Relaxed point defects in La2ZrTe4Se (Pnma)

Each is one defect in a periodic cell, named by the atoms that it adds and removes. Nearby atoms may have rearranged, and its site needn't be the most stable one. Unless it was free, the lattice is the bulk crystal's, which may come from another functional.

One Se vacancy (La16Se7Te32Zr8, charge +2), relaxed in r2SCAN+rVV10:
63
Lattice="0 9.111 -8.1512 0 9.111 8.1512 12.6097 0 0" pbc="T T T"
La 1.949 9.102 -7.61
Te 5.623 9.566 -6.482
Te 11.754 9.47 -5.612
Te 2.706 6.777 -5.357
Te 2.495 11.388 -5.176
Zr 12.479 6.797 -4.794
La 8.457 8.954 -4.714
Se 6.242 6.822 -4.57
La 4.286 4.497 -3.488
La 4.167 8.973 -3.541
La 4.165 13.804 -3.541
Zr 0.091 11.388 -3.433
Te 10.156 6.802 -2.97
Te 9.799 11.387 -2.884
Te 0.859 4.939 -2.572
Te 0.864 8.724 -2.606
Te 0.859 14.053 -2.605
Te 7.048 8.901 -1.682
Te 7.044 13.88 -1.685
Te 7.112 4.969 -1.476
Te 3.756 11.388 -1.371
Te 3.636 2.275 -1.136
Te 3.815 6.784 -1.078
Te 3.811 15.99 -1.077
Zr 6.482 2.277 -0.657
La 10.586 4.536 -0.565
La 10.634 9.147 -0.579
Se 0.084 11.388 -0.591
La 10.629 13.629 -0.58
Se 0.049 2.278 -0.527
Zr 6.497 11.39 -0.456
La 1.951 4.562 0.541
Se 12.541 6.856 0.5
La 2.026 9.12 0.503
La 2.024 13.654 0.502
Se 12.541 15.918 0.501
Zr 6.12 6.812 0.739
Zr 6.117 15.966 0.739
Te 8.816 2.273 1.137
Te 8.973 6.935 1.141
Te 8.969 15.84 1.142
Te 8.863 11.389 1.183
Te 5.45 9.486 1.567
Te 5.449 13.292 1.567
Te 5.621 4.101 1.667
Te 11.755 4.193 2.536
Te 11.787 9.516 2.54
Te 11.786 13.259 2.539
Te 2.704 6.887 2.796
Te 2.479 11.385 2.953
La 8.459 4.707 3.433
Zr 12.477 6.868 3.356
Se 6.246 6.842 3.582
La 8.299 9.11 3.552
La 8.297 13.669 3.558
Se 6.379 11.386 4.63
La 4.288 9.165 4.664
Zr 0.148 11.388 4.763
Te 10.151 6.863 5.178
Te 9.91 11.386 5.306
Te 0.861 8.727 5.577
Te 7.115 8.696 6.675
La 10.591 9.126 7.586

One Se vacancy (La16Se7Te32Zr8, charge +1, atomic moments summing to 0.5 μB), relaxed in r2SCAN+rVV10:
63
Lattice="0 9.111 -8.1512 0 9.111 8.1512 12.6097 0 0" pbc="T T T"
La 1.969 9.096 -7.605
Te 5.588 9.547 -6.506
Te 11.75 9.476 -5.605
Te 2.706 6.8 -5.336
Te 2.496 11.387 -5.174
Zr 12.479 6.804 -4.794
La 8.418 8.978 -4.695
Se 6.247 6.813 -4.579
La 4.29 4.508 -3.507
La 4.21 9.028 -3.52
La 4.209 13.749 -3.521
Zr 0.105 11.387 -3.417
Te 10.153 6.805 -2.97
Te 9.814 11.389 -2.878
Te 0.86 4.936 -2.572
Te 0.867 8.722 -2.599
Te 0.864 14.054 -2.601
Te 7.06 8.843 -1.667
Te 7.062 13.924 -1.666
Te 7.128 4.961 -1.482
Te 3.692 11.388 -1.325
Te 3.632 2.277 -1.155
Te 3.819 6.787 -1.086
Te 3.817 15.988 -1.089
Zr 6.474 2.277 -0.663
La 10.587 4.54 -0.555
La 10.618 9.147 -0.581
Se 0.078 11.388 -0.579
La 10.617 13.629 -0.58
Se 0.052 2.277 -0.524
Zr 6.474 11.385 -0.536
La 1.968 4.569 0.546
Se 12.545 6.852 0.503
La 2.033 9.115 0.51
La 2.032 13.66 0.508
Se 12.545 15.924 0.504
Zr 6.138 6.815 0.723
Zr 6.137 15.959 0.721
Te 8.805 2.275 1.136
Te 8.987 6.927 1.172
Te 8.836 11.388 1.151
Te 8.986 15.854 1.168
Te 5.451 9.488 1.54
Te 5.448 13.287 1.537
Te 5.589 4.116 1.646
Te 11.752 4.187 2.545
Te 11.782 9.513 2.541
Te 11.785 13.263 2.539
Te 2.704 6.866 2.816
Te 2.477 11.387 2.958
Zr 12.477 6.86 3.356
La 8.421 4.685 3.455
La 8.299 13.666 3.543
Se 6.25 6.852 3.574
La 8.298 9.115 3.55
La 4.292 9.157 4.644
Se 6.371 11.389 4.622
Zr 0.146 11.387 4.765
Te 10.151 6.858 5.18
Te 9.911 11.39 5.309
Te 0.859 8.728 5.578
Te 7.128 8.705 6.671
La 10.588 9.125 7.594

One Te vacancy (La16Se8Te31Zr8, charge +2), relaxed in r2SCAN+rVV10:
63
Lattice="0 9.111 -8.1512 0 9.111 8.1512 12.6097 0 0" pbc="T T T"
La 1.819 9.11 -7.632
Te 11.753 9.492 -5.574
Te 2.749 6.904 -5.349
Te 2.568 11.319 -5.216
Zr 12.507 6.821 -4.764
Se 6.209 7.182 -4.836
La 8.509 9.109 -4.534
Se 6.361 11.309 -3.631
La 4.241 4.526 -3.533
La 4.306 13.642 -3.53
La 4.241 9.113 -3.394
Zr 0.201 11.388 -3.384
Te 10.188 6.808 -2.951
Te 9.95 11.426 -2.811
Te 0.916 4.921 -2.574
Te 0.88 14.061 -2.574
Te 0.871 8.717 -2.549
Te 7.115 5.081 -1.648
Te 7.146 8.674 -1.509
Te 7.135 14.012 -1.522
Te 3.609 11.426 -1.193
Te 3.695 2.195 -1.113
Te 3.831 6.804 -1.093
Te 3.791 16.026 -1.052
Zr 6.537 2.454 -0.817
Zr 6.459 11.327 -0.722
Se 0.034 2.286 -0.528
La 10.605 4.531 -0.52
La 10.628 9.134 -0.516
Se 0.079 11.395 -0.515
La 10.599 13.658 -0.531
Se 12.556 6.818 0.523
La 1.974 13.682 0.546
Se 12.499 15.93 0.53
La 2.017 4.56 0.561
La 2.011 9.089 0.57
Zr 6.134 15.787 0.645
Zr 6.164 6.804 0.714
Te 8.707 2.239 1.122
Te 8.772 11.382 1.117
Te 9.005 6.825 1.222
Te 8.972 15.967 1.201
Te 5.527 4.09 1.491
Te 5.464 9.478 1.504
Te 5.473 13.216 1.528
Te 11.774 4.136 2.567
Te 11.733 9.493 2.574
Te 11.752 13.279 2.579
Te 2.705 6.816 2.852
Te 2.46 11.389 2.986
Zr 12.452 6.821 3.371
La 8.334 4.571 3.52
La 8.287 9.094 3.536
La 8.344 13.716 3.482
Se 6.239 6.811 3.58
Se 6.362 11.42 4.537
La 4.283 9.134 4.625
Zr 0.112 11.377 4.777
Te 10.113 6.834 5.187
Te 9.864 11.419 5.306
Te 0.82 8.714 5.572
Te 7.002 8.779 6.78
La 10.532 9.126 7.574

One Te vacancy (La16Se8Te31Zr8, charge +1, atomic moments summing to 0.5 μB), relaxed in r2SCAN+rVV10:
63
Lattice="0 9.111 -8.1512 0 9.111 8.1512 12.6097 0 0" pbc="T T T"
La 1.885 9.087 -7.639
Te 11.764 9.492 -5.586
Te 2.766 6.883 -5.358
Te 2.556 11.323 -5.219
Zr 12.523 6.823 -4.779
Se 6.239 7.111 -4.748
La 8.496 9.096 -4.541
Se 6.364 11.312 -3.633
La 4.256 4.523 -3.536
La 4.307 13.636 -3.531
La 4.264 9.105 -3.444
Zr 0.193 11.385 -3.386
Te 10.2 6.812 -2.954
Te 9.946 11.422 -2.81
Te 0.913 4.933 -2.577
Te 0.88 8.716 -2.556
Te 0.858 14.055 -2.571
Te 7.14 5.045 -1.611
Te 7.16 8.69 -1.499
Te 7.107 14.046 -1.523
Te 3.606 11.397 -1.214
Te 3.673 2.216 -1.135
Te 3.838 6.814 -1.103
Te 3.783 15.983 -1.102
Zr 6.518 2.407 -0.792
Zr 6.454 11.356 -0.719
Se 0.039 2.289 -0.526
La 10.59 4.527 -0.522
La 10.62 9.132 -0.514
Se 0.076 11.39 -0.515
La 10.588 13.656 -0.522
Se 12.555 6.82 0.522
La 2.007 13.681 0.539
Se 12.517 15.918 0.527
La 2.017 4.561 0.552
La 2.014 9.089 0.562
Zr 6.168 6.806 0.712
Zr 6.095 15.89 0.676
Te 8.712 2.237 1.129
Te 8.77 11.381 1.117
Te 9.007 6.824 1.236
Te 8.959 15.975 1.2
Te 5.513 4.096 1.495
Te 5.463 9.485 1.502
Te 5.458 13.258 1.521
Te 11.768 4.141 2.566
Te 11.735 9.496 2.574
Te 11.735 13.282 2.583
Te 2.701 6.818 2.852
Te 2.45 11.381 2.978
Zr 12.449 6.825 3.372
La 8.318 4.567 3.533
La 8.282 9.096 3.544
La 8.317 13.727 3.485
Se 6.237 6.815 3.569
Se 6.365 11.417 4.547
La 4.286 9.135 4.633
Zr 0.111 11.393 4.78
Te 10.111 6.833 5.193
Te 9.865 11.41 5.315
Te 0.813 8.722 5.577
Te 7.015 8.778 6.754
La 10.56 9.122 7.583

One La vacancy (La15Se8Te32Zr8, charge -3), relaxed in r2SCAN+rVV10:
63
Lattice="0 9.111 -8.1512 0 9.111 8.1512 12.6097 0 0" pbc="T T T"
La 2.02 9.089 -7.614
Te 5.458 9.489 -6.626
Te 11.742 9.527 -5.597
Te 2.689 6.823 -5.318
Te 2.443 11.38 -5.2
Zr 12.454 6.887 -4.774
Se 6.231 6.815 -4.598
La 8.274 9.088 -4.587
Se 6.349 11.376 -3.565
La 4.258 4.514 -3.525
La 4.262 13.629 -3.523
La 4.222 9.117 -3.446
Zr 0.124 11.401 -3.353
Te 10.131 6.864 -2.949
Te 9.893 11.339 -2.823
Te 0.813 4.955 -2.558
Te 0.877 8.729 -2.565
Te 0.855 14.085 -2.589
Te 7.167 4.941 -1.502
Te 7.078 8.708 -1.52
Te 7.175 14.056 -1.512
Te 3.616 2.249 -1.225
Te 3.579 11.39 -1.185
Te 3.824 6.773 -1.15
Te 3.844 15.951 -1.114
Zr 6.452 2.275 -0.711
Zr 6.403 11.379 -0.725
La 10.583 13.652 -0.572
Se 0.07 2.268 -0.536
La 10.608 4.563 -0.499
La 10.872 9.119 -0.474
Se 0.032 11.493 -0.533
La 2.027 4.63 0.513
Se 12.537 6.775 0.521
La 1.997 13.631 0.535
Se 12.553 15.958 0.515
Zr 6.111 6.838 0.698
Zr 6.174 15.935 0.706
Te 8.772 2.259 1.13
Te 8.78 11.41 1.073
Te 8.97 6.845 1.204
Te 9.012 15.968 1.242
Te 5.486 4.139 1.512
Te 5.571 9.507 1.537
Te 5.484 13.268 1.508
Te 11.739 4.174 2.601
Te 11.607 9.497 2.631
Te 11.735 13.304 2.573
Te 2.754 6.804 2.773
Te 2.457 11.394 2.946
Zr 12.55 6.861 3.307
La 8.322 4.583 3.528
La 8.329 9.114 3.497
La 8.318 13.682 3.531
Se 6.244 6.818 3.567
La 4.252 9.127 4.53
Se 6.357 11.392 4.599
Zr 0.156 11.396 4.747
Te 10.186 6.828 5.166
Te 9.897 11.426 5.347
Te 0.886 8.733 5.558
Te 7.167 8.715 6.64
La 10.603 9.134 7.596

One Zr vacancy (La16Se8Te32Zr7, charge -4), loosely relaxed in r2SCAN+rVV10:
63
Lattice="0 9.111 -8.1512 0 9.111 8.1512 12.6097 0 0" pbc="T T T"
La 2.022 9.139 -7.567
Te 5.463 9.488 -6.664
Te 11.567 9.492 -5.568
Te 2.714 6.797 -5.319
Te 2.364 11.391 -5.258
Zr 12.483 6.929 -4.717
Se 6.255 6.807 -4.641
La 8.342 9.096 -4.621
Se 6.29 11.389 -3.691
La 4.323 4.535 -3.564
La 4.181 9.175 -3.565
La 4.18 13.605 -3.565
Te 10.146 6.866 -2.915
Te 0.878 8.845 -2.594
Te 9.621 11.393 -2.617
Te 0.878 13.936 -2.589
Te 0.865 4.938 -2.528
Te 7.014 8.645 -1.608
Te 7.017 14.132 -1.608
Te 7.142 4.944 -1.53
Te 3.608 2.28 -1.266
Te 3.717 11.391 -1.246
Te 3.832 6.783 -1.133
Te 3.826 15.995 -1.134
Zr 6.657 11.388 -0.844
Zr 6.429 2.279 -0.726
La 10.818 9.208 -0.573
La 10.817 13.573 -0.573
Se 0.045 2.279 -0.482
La 10.609 4.58 -0.493
Se 0.181 11.39 -0.175
La 2.076 9.105 0.461
La 2.076 13.674 0.464
La 2.018 4.531 0.583
Se 0.001 6.836 0.569
Se 0.003 15.944 0.568
Zr 6.164 6.849 0.672
Zr 6.159 15.929 0.67
Te 8.737 2.279 1.087
Te 8.844 11.389 1.149
Te 8.999 6.923 1.171
Te 8.993 15.861 1.168
Te 5.529 13.233 1.45
Te 5.458 4.182 1.486
Te 5.528 9.545 1.45
Te 11.57 4.176 2.582
Te 11.698 9.426 2.674
Te 11.702 13.352 2.67
Te 2.714 6.871 2.831
Te 2.47 11.391 2.985
Zr 12.483 6.74 3.437
La 8.338 4.573 3.525
Se 6.253 6.862 3.511
La 8.364 9.085 3.516
La 8.365 13.696 3.514
La 4.32 9.134 4.588
Se 6.384 11.39 4.576
Zr 0.127 11.389 4.816
Te 10.144 6.801 5.237
Te 9.894 11.391 5.372
Te 0.873 8.732 5.622
Te 7.141 8.725 6.621
La 10.612 9.09 7.657

One Zr vacancy (La16Se8Te32Zr7, charge -3, atomic moments summing to 0.6 μB), loosely relaxed in r2SCAN+rVV10:
63
Lattice="0 9.111 -8.1512 0 9.111 8.1512 12.6097 0 0" pbc="T T T"
La 2.014 9.139 -7.563
Te 5.449 9.488 -6.672
Te 11.59 9.502 -5.564
Te 2.705 6.812 -5.305
Te 2.35 11.39 -5.222
Zr 12.469 6.928 -4.737
Se 6.25 6.816 -4.64
La 8.342 9.099 -4.625
Se 6.298 11.39 -3.687
La 4.324 4.542 -3.562
La 4.199 9.181 -3.557
La 4.199 13.598 -3.556
Te 10.141 6.836 -2.937
Te 0.879 8.86 -2.568
Te 9.632 11.392 -2.63
Te 0.878 13.918 -2.566
Te 0.857 4.956 -2.531
Te 7.054 8.645 -1.591
Te 7.058 14.131 -1.59
Te 7.137 4.944 -1.528
Te 3.588 2.28 -1.269
Te 3.718 11.389 -1.233
Te 3.828 6.795 -1.136
Te 3.828 15.983 -1.137
Zr 6.663 11.388 -0.839
Zr 6.416 2.28 -0.728
La 10.77 9.182 -0.589
La 10.769 13.598 -0.588
Se 0.046 2.279 -0.484
La 10.606 4.572 -0.492
Se 0.151 11.39 -0.2
La 2.083 9.095 0.484
La 2.084 13.684 0.485
La 2.01 4.531 0.589
Se 12.602 6.844 0.563
Se 12.604 15.937 0.563
Zr 6.164 6.847 0.675
Zr 6.164 15.93 0.673
Te 8.731 2.28 1.079
Te 8.849 11.388 1.144
Te 9.001 6.916 1.181
Te 8.999 15.869 1.179
Te 5.445 4.18 1.481
Te 5.529 9.542 1.452
Te 5.528 13.235 1.451
Te 11.586 4.17 2.587
Te 11.746 9.453 2.648
Te 11.745 13.325 2.648
Te 2.708 6.857 2.846
Te 2.485 11.391 2.99
Zr 12.472 6.741 3.415
La 8.34 4.572 3.526
Se 6.249 6.853 3.514
La 8.349 9.089 3.511
La 8.348 13.692 3.509
La 4.324 9.128 4.591
Se 6.381 11.39 4.574
Zr 0.145 11.389 4.818
Te 10.143 6.834 5.215
Te 9.908 11.391 5.341
Te 0.863 8.712 5.619
Te 7.137 8.726 6.622
La 10.609 9.098 7.659

One interstitial Se atom (La16Se9Te32Zr8, charge -2), relaxed in r2SCAN+rVV10:
65
Lattice="0 9.111 -8.1512 0 9.111 8.1512 12.6097 0 0" pbc="T T T"
La 2.046 9.11 -7.606
Te 5.419 9.569 -6.612
Te 11.845 9.484 -5.574
Te 2.707 6.87 -5.315
Te 2.416 11.355 -5.155
Zr 12.47 6.828 -4.756
Se 6.215 6.866 -4.662
La 8.324 9.005 -4.576
Se 6.409 11.449 -3.608
La 4.322 13.659 -3.588
La 4.227 4.548 -3.538
La 4.308 9.162 -3.518
Zr 0.157 11.396 -3.344
Te 10.15 6.786 -2.92
Te 9.937 11.312 -2.791
Te 0.899 4.969 -2.61
Te 0.842 14.071 -2.562
Te 0.862 8.727 -2.536
Te 6.928 5.083 -1.791
Te 7.101 8.75 -1.513
Te 7.163 14.106 -1.458
Te 3.594 2.227 -1.266
Te 3.625 11.422 -1.239
Te 3.83 6.906 -1.125
Te 3.834 15.916 -1.115
Zr 6.453 11.422 -0.707
Se 12.599 2.282 -0.524
Zr 6.487 2.509 -0.515
La 10.692 9.176 -0.532
Se 0.128 11.417 -0.499
La 10.639 13.641 -0.501
La 10.317 4.512 -0.364
La 1.773 4.538 0.469
Se 12.528 6.877 0.527
Se 12.59 15.918 0.537
La 2.074 9.085 0.557
La 2.051 13.682 0.554
Zr 6.265 6.707 0.679
Zr 6.154 16.014 0.704
Te 8.944 1.721 1.088
Se 7.725 4.4 1.088
Te 8.792 11.41 1.115
Te 9.011 15.898 1.227
Te 4.759 4.263 1.349
Te 9.107 7.206 1.266
Te 5.507 9.455 1.531
Te 5.453 13.295 1.501
Te 11.701 4.178 2.605
Te 11.815 9.558 2.599
Te 11.774 13.28 2.572
Te 2.678 6.841 2.839
Te 2.48 11.375 2.954
Zr 12.487 6.883 3.361
Se 6.297 6.717 3.549
La 8.274 13.672 3.488
La 8.234 9.151 3.589
La 8.539 4.604 3.775
La 4.317 9.12 4.645
Se 6.358 11.435 4.646
Zr 0.15 11.418 4.803
Te 10.188 6.892 5.225
Te 9.91 11.429 5.328
Te 0.912 8.738 5.574
Te 7.058 8.814 6.669
La 10.732 9.009 7.554

One interstitial Se atom (La16Se9Te32Zr8, charge -1, atomic moments summing to 0.6 μB), loosely relaxed in r2SCAN+rVV10:
65
Lattice="0 9.111 -8.1512 0 9.111 8.1512 12.6097 0 0" pbc="T T T"
La 2.041 9.104 -7.614
Te 5.448 9.561 -6.646
Te 11.81 9.486 -5.558
Te 2.66 6.884 -5.311
Te 2.422 11.36 -5.155
Zr 12.425 6.825 -4.751
Se 6.163 6.861 -4.673
La 8.272 8.976 -4.5
La 4.12 4.539 -3.57
Se 6.397 11.416 -3.588
La 4.333 13.651 -3.564
La 4.281 9.159 -3.526
Zr 0.153 11.395 -3.331
Te 10.111 6.787 -2.892
Te 9.922 11.365 -2.808
Te 0.851 4.953 -2.573
Te 0.827 8.718 -2.533
Te 0.838 14.07 -2.544
Te 6.68 5.099 -1.835
Te 7.079 8.733 -1.483
Te 7.166 14.086 -1.499
Te 3.634 2.233 -1.248
Te 3.603 11.423 -1.237
Te 3.791 6.925 -1.087
Te 3.829 15.931 -1.126
Zr 6.435 11.418 -0.702
Zr 6.555 2.443 -0.629
Se 0.076 2.256 -0.51
La 10.666 9.205 -0.547
Se 0.102 11.416 -0.481
La 10.594 13.648 -0.504
La 10.745 4.6 -0.437
La 1.955 4.557 0.523
Se 12.552 15.925 0.54
Se 12.597 6.898 0.557
La 2.067 9.114 0.57
La 2.021 13.694 0.55
Se 8.027 4.35 0.693
Zr 6.248 6.728 0.708
Zr 6.155 15.998 0.686
Te 8.759 11.426 1.125
Te 8.959 1.795 1.281
Te 9.102 7.18 1.257
Te 8.999 15.921 1.259
Te 4.961 4.196 1.408
Te 5.483 9.458 1.533
Te 5.43 13.293 1.492
Te 11.759 4.176 2.608
Te 11.719 9.545 2.622
Te 11.73 13.272 2.589
Te 2.695 6.858 2.879
Te 2.426 11.363 2.971
Zr 12.485 6.874 3.383
Se 6.334 6.727 3.527
La 8.229 13.68 3.532
La 8.503 4.581 3.599
La 8.294 9.167 3.585
La 4.338 9.13 4.647
Se 6.345 11.42 4.608
Zr 0.101 11.393 4.81
Te 10.167 6.845 5.212
Te 9.854 11.486 5.436
Te 0.849 8.728 5.591
Te 7.13 8.777 6.654
La 10.672 9.037 7.575

One interstitial Te atom (La16Se8Te33Zr8, charge -2), loosely relaxed in r2SCAN+rVV10:
65
Lattice="0 9.111 -8.1512 0 9.111 8.1512 12.6097 0 0" pbc="T T T"
La 2.283 9.091 -7.782
Te 5.429 9.518 -6.74
Te 12.413 9.609 -6.088
Te 2.777 6.802 -5.482
Te 2.51 11.515 -5.256
Zr 12.453 6.958 -4.826
Se 6.244 6.787 -4.626
La 7.949 9.222 -4.631
La 4.304 4.55 -3.638
La 4.304 9.119 -3.612
Te 10.807 9.057 -3.608
Se 6.259 11.497 -3.605
La 4.204 13.674 -3.581
Zr 0.042 11.288 -3.513
Te 10.233 6.183 -2.897
Te 9.739 11.838 -2.778
Te 1.108 4.97 -2.746
Te 1.32 8.734 -2.743
Te 0.85 14.011 -2.627
Te 7.144 4.934 -1.544
Te 7.19 8.712 -1.541
Te 7.19 14.129 -1.492
Te 3.673 2.348 -1.329
Te 3.643 11.396 -1.258
Te 3.914 6.831 -1.162
Te 3.891 15.894 -1.208
Zr 6.487 11.431 -0.774
Zr 6.504 2.269 -0.745
Se 0.111 2.391 -0.702
Se 12.603 11.265 -0.656
La 10.509 4.388 -0.458
La 10.422 9.117 -0.526
La 10.627 13.74 -0.52
La 2.014 4.613 0.427
Se 12.521 6.832 0.394
La 1.969 9.091 0.425
Se 0.007 15.925 0.431
La 1.982 13.665 0.478
Zr 6.171 6.843 0.673
Zr 6.186 15.926 0.679
Te 8.78 11.385 1.101
Te 8.807 2.194 1.156
Te 8.998 6.814 1.226
Te 9.055 16.081 1.309
Te 5.508 13.247 1.441
Te 5.486 4.166 1.463
Te 5.509 9.52 1.453
Te 11.777 4.177 2.52
Te 11.775 9.504 2.508
Te 11.803 13.299 2.489
Te 2.71 6.87 2.737
Te 2.489 11.351 2.852
Zr 12.493 6.839 3.306
La 8.247 4.666 3.484
Se 6.195 6.861 3.53
La 8.327 9.081 3.511
La 8.327 13.594 3.477
La 4.298 9.146 4.537
Se 6.393 11.365 4.548
Zr 0.171 11.451 4.684
Te 10.184 6.878 5.139
Te 9.939 11.28 5.278
Te 0.928 8.756 5.491
Te 7.16 8.706 6.607
La 10.749 9.099 7.551

One interstitial Te atom (La16Se8Te33Zr8, charge -1, atomic moments summing to 0.6 μB), relaxed in r2SCAN+rVV10:
65
Lattice="0 9.111 -8.1512 0 9.111 8.1512 12.6097 0 0" pbc="T T T"
La 2.229 9.105 -7.767
Te 5.413 9.515 -6.754
Te 12.33 9.617 -6.026
Te 2.751 6.804 -5.464
Te 2.509 11.492 -5.249
Zr 12.453 6.927 -4.843
La 7.921 9.227 -4.677
Se 6.222 6.794 -4.642
La 4.281 4.546 -3.632
La 4.293 9.125 -3.612
Se 6.271 11.497 -3.605
La 4.209 13.68 -3.587
Te 10.75 8.934 -3.51
Zr 0.086 11.301 -3.451
Te 10.224 6.177 -2.93
Te 9.815 11.802 -2.871
Te 1.067 4.964 -2.718
Te 1.317 8.728 -2.737
Te 0.871 14.017 -2.625
Te 7.148 4.938 -1.551
Te 7.213 8.718 -1.556
Te 7.232 14.102 -1.504
Te 3.669 2.334 -1.33
Te 3.632 11.403 -1.266
Te 3.912 6.83 -1.172
Te 3.899 15.906 -1.205
Zr 6.499 2.275 -0.756
Zr 6.466 11.416 -0.778
Se 0.135 2.346 -0.683
Se 12.6 11.284 -0.644
La 10.626 13.744 -0.538
La 10.584 4.396 -0.437
La 10.424 9.17 -0.435
La 2.037 4.607 0.444
Se 12.524 6.842 0.4
La 1.985 9.088 0.428
Se 12.606 15.947 0.428
La 1.994 13.673 0.481
Zr 6.168 6.842 0.661
Zr 6.201 15.929 0.659
Te 8.81 2.223 1.138
Te 8.765 11.414 1.099
Te 9.001 6.81 1.213
Te 9.063 16.072 1.316
Te 5.506 9.517 1.444
Te 5.495 13.259 1.428
Te 5.478 4.166 1.457
Te 11.83 4.172 2.525
Te 11.773 9.513 2.524
Te 11.833 13.283 2.464
Te 2.717 6.873 2.739
Te 2.495 11.351 2.855
Zr 12.5 6.842 3.3
La 8.262 13.599 3.448
La 8.24 4.674 3.466
Se 6.202 6.864 3.527
La 8.327 9.09 3.518
La 4.297 9.142 4.537
Se 6.384 11.364 4.542
Zr 0.186 11.439 4.688
Te 10.189 6.877 5.127
Te 9.948 11.34 5.267
Te 0.921 8.742 5.49
Te 7.198 8.712 6.611
La 10.713 9.113 7.545

One interstitial La atom (La17Se8Te32Zr8, charge +3), loosely relaxed in r2SCAN+rVV10:
65
Lattice="0 9.111 -8.1512 0 9.111 8.1512 12.6097 0 0" pbc="T T T"
La 2.474 9.004 -7.842
Te 5.509 9.494 -6.718
La 11.907 10.58 -6.365
Te 2.797 6.75 -5.457
Te 2.264 11.278 -5.25
Se 6.249 6.744 -4.651
Zr 0.032 6.855 -4.59
La 8.058 9.09 -4.591
Te 11.152 9.193 -3.88
La 4.325 4.497 -3.619
La 4.343 9.029 -3.58
Se 6.306 11.397 -3.622
La 4.258 13.582 -3.604
Te 10.11 6.424 -2.963
Zr 0.179 11.455 -2.993
Te 9.805 11.759 -2.72
Te 0.996 4.89 -2.616
Te 1.345 8.705 -2.55
Te 0.763 14.209 -2.397
Te 7.181 4.896 -1.55
Te 7.177 8.674 -1.538
Te 7.163 14.07 -1.538
Te 3.661 2.305 -1.347
Te 3.597 11.353 -1.311
Te 3.931 6.744 -1.17
Te 3.904 15.821 -1.242
Se 0.125 2.238 -0.759
Zr 6.482 2.248 -0.793
Zr 6.463 11.381 -0.776
La 10.602 4.524 -0.579
La 10.475 9.082 -0.646
La 10.497 13.717 -0.489
Se 12.597 11.306 -0.379
La 2.107 4.602 0.488
Se 12.579 6.797 0.451
La 2.088 9.019 0.527
La 2.115 13.566 0.513
Zr 6.192 15.883 0.646
Zr 6.183 6.767 0.661
Se 12.458 16.861 0.958
Te 8.871 2.148 1.058
Te 8.769 11.352 1.069
Te 9.019 6.786 1.173
Te 9.025 16.079 1.223
Te 5.469 9.457 1.42
Te 5.455 13.209 1.409
Te 5.459 4.074 1.451
Te 11.876 13.432 2.433
Te 11.732 9.518 2.456
Te 11.745 4.302 2.685
Te 2.719 6.756 2.823
Te 2.524 11.322 2.878
Zr 12.51 6.96 3.339
La 8.239 4.572 3.441
La 8.285 9.074 3.412
La 8.275 13.608 3.42
Se 6.221 6.79 3.498
La 4.339 9.088 4.506
Se 6.381 11.354 4.51
Zr 0.181 11.412 4.588
Te 10.108 6.762 5.037
Te 9.938 11.409 5.145
Te 0.891 8.744 5.485
Te 7.129 8.677 6.532
La 10.417 8.993 7.126

One interstitial La atom (La17Se8Te32Zr8, charge +2, atomic moments summing to 0.6 μB), relaxed in r2SCAN+rVV10:
65
Lattice="0 9.111 -8.1512 0 9.111 8.1512 12.6097 0 0" pbc="T T T"
La 2.465 9.014 -7.835
Te 5.505 9.495 -6.719
La 11.906 10.525 -6.311
Te 2.799 6.743 -5.451
Te 2.291 11.291 -5.276
Se 6.251 6.743 -4.651
Zr 0.023 6.864 -4.585
La 8.052 9.095 -4.588
Te 11.109 9.17 -3.85
La 4.332 4.499 -3.62
La 4.336 9.028 -3.579
Se 6.291 11.401 -3.629
La 4.24 13.581 -3.603
Zr 0.169 11.453 -3.07
Te 10.111 6.372 -2.952
Te 9.784 11.767 -2.741
Te 1.003 4.891 -2.614
Te 1.339 8.714 -2.568
Te 0.736 14.214 -2.384
Te 7.176 4.893 -1.55
Te 7.178 8.676 -1.541
Te 7.147 14.078 -1.542
Te 3.67 2.309 -1.346
Te 3.604 11.363 -1.308
Te 3.927 6.744 -1.165
Te 3.898 15.827 -1.239
Zr 6.488 2.246 -0.789
Zr 6.47 11.385 -0.783
Se 0.131 2.245 -0.728
La 10.521 9.109 -0.67
La 10.602 4.512 -0.563
La 10.522 13.701 -0.504
Se -0.001 11.313 -0.403
Se 12.582 6.809 0.446
La 2.094 4.595 0.488
La 2.078 9.035 0.518
La 2.082 13.575 0.51
Zr 6.188 15.883 0.648
Zr 6.188 6.774 0.66
Se 12.47 16.811 0.951
Te 8.871 2.151 1.069
Te 8.774 11.346 1.066
Te 9.022 6.799 1.169
Te 9.023 16.072 1.217
Te 5.462 4.082 1.449
Te 5.474 9.464 1.419
Te 5.461 13.209 1.409
Te 11.868 13.425 2.443
Te 11.739 9.517 2.468
Te 11.752 4.301 2.661
Te 2.721 6.766 2.813
Te 2.52 11.327 2.884
Zr 12.511 6.953 3.343
La 8.238 4.584 3.44
La 8.298 9.071 3.415
La 8.288 13.603 3.416
Se 6.221 6.796 3.493
La 4.339 9.09 4.506
Se 6.386 11.352 4.511
Zr 0.178 11.413 4.608
Te 10.11 6.774 5.043
Te 9.934 11.395 5.151
Te 0.904 8.749 5.491
Te 7.13 8.677 6.534
La 10.439 9.006 7.154
